Relaxed structures from a DFT study of the reaction Ga* + HfCl4(g) → [1 Hf in Ga's place, with 1 Cl adsorbed]* + GaCl3(g) at a top Ga atom (originally bonded to 3 O) on bare β-Ga2O3(010)

They can include metastable forms and reference structures, such as a clean host or a free molecule. Learned potentials proposed many of the starting structures, and made any amorphous part.

A slab (ClGa47HfO72), relaxed in r2SCAN+rVV10 with the first 40 atoms held:
121
Lattice="11.595 0 0 -2.9132 11.8541 0 0 0 27.5" pbc="T T F"
O 1.456 0.069 6.014
O 7.253 0.069 6.014
O 1.499 3.641 6.036
O 7.296 3.641 6.036
O 4.134 3.983 6
O 9.931 3.983 6
O -1.263 7.878 6
O 4.535 7.878 6
O 1.372 8.219 6.035
O 7.17 8.219 6.035
O 1.416 11.791 6.014
O 7.213 11.791 6.014
Ga 1.415 1.8 6.404
Ga 7.213 1.8 6.404
Ga -0.049 4.481 6.366
Ga 5.748 4.481 6.366
Ga 2.92 7.38 6.366
Ga 8.718 7.38 6.366
Ga 1.456 10.06 6.404
Ga 7.253 10.06 6.404
Ga 4.34 0.983 7.488
Ga 10.137 0.983 7.488
Ga 3.006 4.064 7.471
Ga 8.803 4.064 7.471
Ga -0.135 7.796 7.471
Ga 5.663 7.796 7.471
Ga -1.469 10.877 7.488
Ga 4.329 10.877 7.488
O 0.099 5.854 7.574
O 5.896 5.854 7.574
O 2.772 6.006 7.574
O 8.57 6.006 7.574
O 0.068 2.008 7.723
O 5.866 2.008 7.723
O 2.818 2.07 7.684
O 8.616 2.07 7.684
O 0.053 9.79 7.684
O 5.85 9.79 7.684
O 2.803 9.852 7.722
O 8.6 9.852 7.722
O 4.24 4.078 9.023
O 4.475 7.755 9.05
O 1.454 0.02 9.064
O 4.277 0.032 9.125
O 7.271 0.004 9.091
O 10.062 0.047 9.131
O 1.585 3.888 9.145
O 7.407 3.882 9.136
O 10.028 4.095 9.075
O -1.295 7.736 9.05
O 7.089 7.957 9.083
Ga 7.12 1.916 9.202
Ga 5.864 4.918 9.189
Ga 0.051 4.956 9.231
Ga 2.87 6.894 9.214
Ga 8.654 6.948 9.173
O 1.342 7.956 9.157
Ga 7.301 9.971 9.206
Ga 1.301 1.923 9.259
Ga 1.541 9.963 9.282
Ga 3.144 4.002 10.525
Ga -0.117 7.834 10.544
Ga 5.661 7.795 10.528
Ga -1.457 10.729 10.491
Ga 8.922 4.075 10.595
O 0.09 9.755 10.554
O 5.884 9.773 10.585
Ga 4.34 10.785 10.588
Ga 4.251 1.016 10.666
Ga 10.06 1.014 10.701
O 0.047 1.958 10.74
O 5.862 1.967 10.667
O 2.74 2.128 10.682
O 8.549 2.147 10.713
O 2.799 5.86 10.728
O 5.855 5.876 10.73
O 8.618 5.946 10.692
O 8.516 9.915 10.66
O 0.086 5.908 10.802
O 2.685 10.071 10.816
O -1.22 11.834 11.925
O 7.491 0.057 12.014
O 4.356 7.865 11.974
O -1.388 8.022 11.999
O 7.119 8.016 12.042
Ga 7.087 1.95 12.088
O 4.268 3.897 12.123
O 10.108 0.025 12.233
O 9.986 4.055 12.211
Ga 8.688 7.013 12.23
Ga 7.316 9.945 12.194
O 4.3 0.199 12.341
Ga 1.096 1.748 12.299
Ga 2.842 6.879 12.331
O 1.428 8.128 12.278
O 7.289 3.832 12.424
Ga 5.778 4.993 12.384
Ga -0.002 4.983 12.477
Ga 1.72 10.086 12.543
O 1.323 3.608 12.611
Ga 5.662 7.82 13.329
Ga -0.12 7.923 13.388
Ga 2.959 4.04 13.531
O 5.773 9.645 13.525
Ga -1.448 10.937 13.517
Ga 4.639 1.462 13.646
Ga 8.745 4.417 13.614
O 2.726 5.789 13.747
O -0.008 9.796 13.714
O 6.426 1.467 13.823
O 5.653 6.101 13.799
O -0.128 6.188 13.818
O 8.509 6.165 13.769
O 8.477 10.211 13.754
Hf 4.588 11.268 13.895
O 0.67 0.89 14.01
O 2.887 10.312 13.951
Ga 10.573 0.115 14.105
O 3.345 2.439 14.32
O 9.027 0.135 14.966
Cl 9.191 3.158 15.254

A slab (ClGa47HfO72), relaxed in r2SCAN+rVV10 with the first 40 atoms held:
121
Lattice="11.595 0 0 -2.9132 11.8541 0 0 0 27.5" pbc="T T F"
O 1.456 0.069 6.014
O 7.253 0.069 6.014
O 1.499 3.641 6.036
O 7.296 3.641 6.036
O 4.134 3.983 6
O 9.931 3.983 6
O -1.263 7.878 6
O 4.535 7.878 6
O 1.372 8.219 6.035
O 7.17 8.219 6.035
O 1.416 11.791 6.014
O 7.213 11.791 6.014
Ga 1.415 1.8 6.404
Ga 7.213 1.8 6.404
Ga -0.049 4.481 6.366
Ga 5.748 4.481 6.366
Ga 2.92 7.38 6.366
Ga 8.718 7.38 6.366
Ga 1.456 10.06 6.404
Ga 7.253 10.06 6.404
Ga 4.34 0.983 7.488
Ga 10.137 0.983 7.488
Ga 3.006 4.064 7.471
Ga 8.803 4.064 7.471
Ga -0.135 7.796 7.471
Ga 5.663 7.796 7.471
Ga -1.469 10.877 7.488
Ga 4.329 10.877 7.488
O 0.099 5.854 7.574
O 5.896 5.854 7.574
O 2.772 6.006 7.574
O 8.57 6.006 7.574
O 0.068 2.008 7.723
O 5.866 2.008 7.723
O 2.818 2.07 7.684
O 8.616 2.07 7.684
O 0.053 9.79 7.684
O 5.85 9.79 7.684
O 2.803 9.852 7.722
O 8.6 9.852 7.722
O 10.006 4.09 9.037
O 4.473 7.784 9.047
O 1.495 0.001 9.092
O 4.295 0.006 9.092
O 10.079 0.032 9.124
O 1.563 3.872 9.139
O 7.373 3.88 9.124
O 4.195 4.061 9.056
O -1.317 7.785 9.055
O 1.311 7.975 9.137
O 7.104 7.983 9.106
O 4.362 11.841 9.097
Ga 1.318 1.906 9.249
Ga 7.125 1.896 9.237
Ga 0.03 4.936 9.2
Ga 5.813 4.909 9.189
Ga 2.863 6.924 9.203
Ga 8.652 6.949 9.188
Ga 1.533 9.951 9.242
Ga 7.341 9.971 9.243
Ga 8.841 4.062 10.513
Ga -0.148 7.844 10.547
Ga 5.67 7.823 10.528
Ga 4.316 1.018 10.602
Ga 3.031 3.988 10.558
O 5.91 9.781 10.632
Ga -1.454 10.848 10.605
Ga 4.348 10.763 10.58
Ga 10.092 1.007 10.683
O 0.121 1.859 10.736
O 5.927 1.898 10.745
O 2.769 2.055 10.662
O 8.561 2.1 10.66
O 0.072 5.945 10.718
O 2.818 5.884 10.703
O 5.839 5.924 10.691
O 8.614 5.954 10.708
O 0.094 9.795 10.666
O 2.712 9.982 10.736
O 8.523 10 10.738
O 10.067 4.003 12.014
O 4.376 7.881 11.993
O 4.293 3.909 12.105
O -1.386 7.939 12.082
O 7.139 8.012 12.112
O 4.509 11.836 12.07
O 4.215 0.061 12.205
Ga 7.204 1.938 12.233
O 1.503 3.794 12.194
O 7.235 3.883 12.187
O 1.407 8.018 12.173
O -1.365 11.786 12.231
O 10.035 0.062 12.289
Ga 1.174 1.844 12.347
Ga 0.018 4.959 12.321
Ga 5.764 5.034 12.33
Ga 2.883 6.858 12.304
Ga 8.661 6.93 12.323
Ga 1.605 9.982 12.339
Ga 7.323 9.99 12.327
Ga 2.945 4.079 13.427
Ga 8.753 4.142 13.352
Ga -0.036 7.735 13.396
Ga 5.665 7.833 13.351
Ga -1.507 10.392 13.423
Ga 4.44 1.353 13.484
O 8.652 2.31 13.613
O 5.697 9.668 13.619
Ga 10.124 1.2 13.781
O 2.86 5.819 13.78
O 8.666 5.863 13.779
O 0.005 6.008 13.793
O 5.759 6.104 13.786
O 0.067 9.584 13.766
O 8.477 9.873 13.788
O 2.799 10.139 13.782
O 6.178 1.327 13.863
O 0.145 1.893 13.857
O 2.988 2.283 13.909
Hf 4.359 11.164 13.888
Cl 9.128 0.116 15.576

A slab (ClGa47HfO72), relaxed in r2SCAN+rVV10 with the first 40 atoms held:
121
Lattice="11.595 0 0 -2.9132 11.8541 0 0 0 27.5" pbc="T T F"
O 1.456 0.069 6.014
O 7.253 0.069 6.014
O 1.499 3.641 6.036
O 7.296 3.641 6.036
O 4.134 3.983 6
O 9.931 3.983 6
O -1.263 7.878 6
O 4.535 7.878 6
O 1.372 8.219 6.035
O 7.17 8.219 6.035
O 1.416 11.791 6.014
O 7.213 11.791 6.014
Ga 1.415 1.8 6.404
Ga 7.213 1.8 6.404
Ga -0.049 4.481 6.366
Ga 5.748 4.481 6.366
Ga 2.92 7.38 6.366
Ga 8.718 7.38 6.366
Ga 1.456 10.06 6.404
Ga 7.253 10.06 6.404
Ga 4.34 0.983 7.488
Ga 10.137 0.983 7.488
Ga 3.006 4.064 7.471
Ga 8.803 4.064 7.471
Ga -0.135 7.796 7.471
Ga 5.663 7.796 7.471
Ga -1.469 10.877 7.488
Ga 4.329 10.877 7.488
O 0.099 5.854 7.574
O 5.896 5.854 7.574
O 2.772 6.006 7.574
O 8.57 6.006 7.574
O 0.068 2.008 7.723
O 5.866 2.008 7.723
O 2.818 2.07 7.684
O 8.616 2.07 7.684
O 0.053 9.79 7.684
O 5.85 9.79 7.684
O 2.803 9.852 7.722
O 8.6 9.852 7.722
O 4.209 4.095 9.039
O 10.04 4.076 9.031
O -1.321 7.749 9.047
O 4.486 7.75 9.046
O 4.298 0.015 9.105
O 7.269 0.002 9.098
O 10.071 0.051 9.132
O 1.579 3.882 9.11
O 7.382 3.892 9.141
O 1.307 7.961 9.116
O 7.118 7.97 9.131
O -1.44 11.844 9.114
Ga 7.107 1.902 9.227
Ga 0.064 4.945 9.195
Ga 5.821 4.933 9.205
Ga 2.858 6.928 9.191
Ga 8.654 6.922 9.194
Ga 1.292 1.894 9.266
Ga 1.532 9.963 9.259
Ga 7.351 9.988 9.252
Ga 3.036 4.003 10.518
Ga 8.902 4.01 10.48
Ga 5.661 7.834 10.523
Ga -0.126 7.851 10.52
Ga 4.225 0.993 10.645
O 2.74 2.091 10.634
O 0.099 9.777 10.601
O 5.896 9.769 10.6
Ga -1.427 10.827 10.649
Ga 4.349 10.774 10.582
Ga 10.07 1.052 10.694
O 0.082 1.937 10.742
O 5.808 1.978 10.661
O 8.503 2.146 10.713
O 0.007 5.917 10.732
O 2.797 5.899 10.69
O 5.919 5.919 10.74
O 8.616 5.893 10.733
O 2.737 9.946 10.739
O 8.557 9.956 10.737
O 7.375 0.062 12.031
O 4.275 3.994 12.041
O 4.411 7.859 12.007
O -1.371 7.952 12.006
O 4.246 0.007 12.213
O 9.991 0.005 12.174
Ga 6.821 1.884 12.2
O 1.441 3.835 12.176
O 9.957 3.963 12.176
Ga 8.684 7.034 12.237
O 1.421 8.001 12.159
O 7.189 8.096 12.155
O -1.311 11.851 12.197
Ga -0.02 4.954 12.344
Ga 2.889 6.858 12.298
Ga 7.398 10.019 12.3
Ga 1.186 1.884 12.382
Ga 5.709 5.066 12.395
Ga 1.71 9.955 12.421
O 7.142 3.737 12.619
Ga 8.655 4.478 13.33
Ga 2.926 4.086 13.369
Ga -0.063 7.75 13.354
Ga 5.685 7.884 13.375
O 5.816 9.697 13.639
O 2.911 2.292 13.659
O 0.042 9.549 13.669
Ga -1.284 10.802 13.729
Ga 4.248 1.05 13.755
O 0.065 1.795 13.826
O 2.869 5.817 13.773
O -0.077 6.026 13.788
O 8.634 6.143 13.825
O 5.803 6.155 13.822
O 2.888 10.161 13.828
O 6.059 1.343 13.865
O 8.511 10.534 13.909
Hf 4.512 11.258 13.892
Ga 10.493 0.461 13.964
O 8.876 0.483 14.763
Cl 0.043 11.849 15.383
